Crystal record: Cs3Au3P2 (R-3m)

Cs3Au3P2 was built from Cs3Li3As2 (R-3m; itself a constructed crystal) by replacing As by P, then replacing Li by Au.

Structure relaxed by r2SCAN in our DFT code. Also run on that structure: the hybrid HSE06 (VASP). Relaxed separately: PBEsol (our DFT code) and the machine-learned potential PET-OMat-S.

Computing times, on virtual CPUs of a shared AMD EPYC server
Method | k-points | One run
r2SCAN (our DFT code) | 5×5×5 | 37 s on 1 CPU
PBEsol (our DFT code) | 5×5×5 | 21 s on 1 CPU
SCAN (GPAW) | 5×5×5 | not given
v2-sregTM (VASP) | 5×5×5 | not given
SCAN0 (VASP) | 3×3×3 | not given
HSE06 (VASP) | 3×3×3 | not given
PET-OMat-S | n/a | under 1 s on 1 CPU
One run is the wall time to compute the 8-atom cell from scratch, at fixed geometry with those k-points, plus any analysis of its bands, orbitals and charges, which differs between methods.

The formation energy's elemental references include orthorhombic P.

The crystal is trigonal (R-3m). Its primitive cell in POSCAR format:
Cs3Au3P2
1.0
3.3247 5.7585 0
-3.3247 5.7585 0
0 -3.839 6.8207
Au P Cs
3 2 3
Direct
0 0 0.5
0.5 0 0.5
0 0.5 0.5
0.2362 0.2362 0.7085
0.7638 0.7638 0.2915
0 0 0
0.41 0.41 0.2299
0.59 0.59 0.7701

Property | r2SCAN | HSE06 | PBEsol | PET-OMat-S
Band gap (eV) | 1.43 | 1.82 | 1.16 | n/a
Formation energy (eV/atom) | −0.620 | n/a | −0.502 | −0.550
Volume per atom (Å³) | 32.65 | n/a | 30.87 | 34.13
Mean static permittivity | 12.1 | n/a | n/a | n/a
Bulk modulus (GPa) | n/a | n/a | 22 | 19
Harmonic-mean electron mass (m_e) | 0.479 | n/a | 0.443 | n/a

In r2SCAN the gap is indirect; the conduction edge is mainly Cs d and Au p. SCAN0 typically makes a semiconductor's gap 0.7 eV too wide. The hybrid SCAN0 in the program VASP disagrees on the band gap, giving 2.63 eV. BLYP in the program Quantum ESPRESSO has no result, as it relaxes the crystal to another structure. BLYP in the program VASP has no result, as it relaxes the crystal to another structure.

At 0 K, r2SCAN finds no imaginary vibration at the zone centre.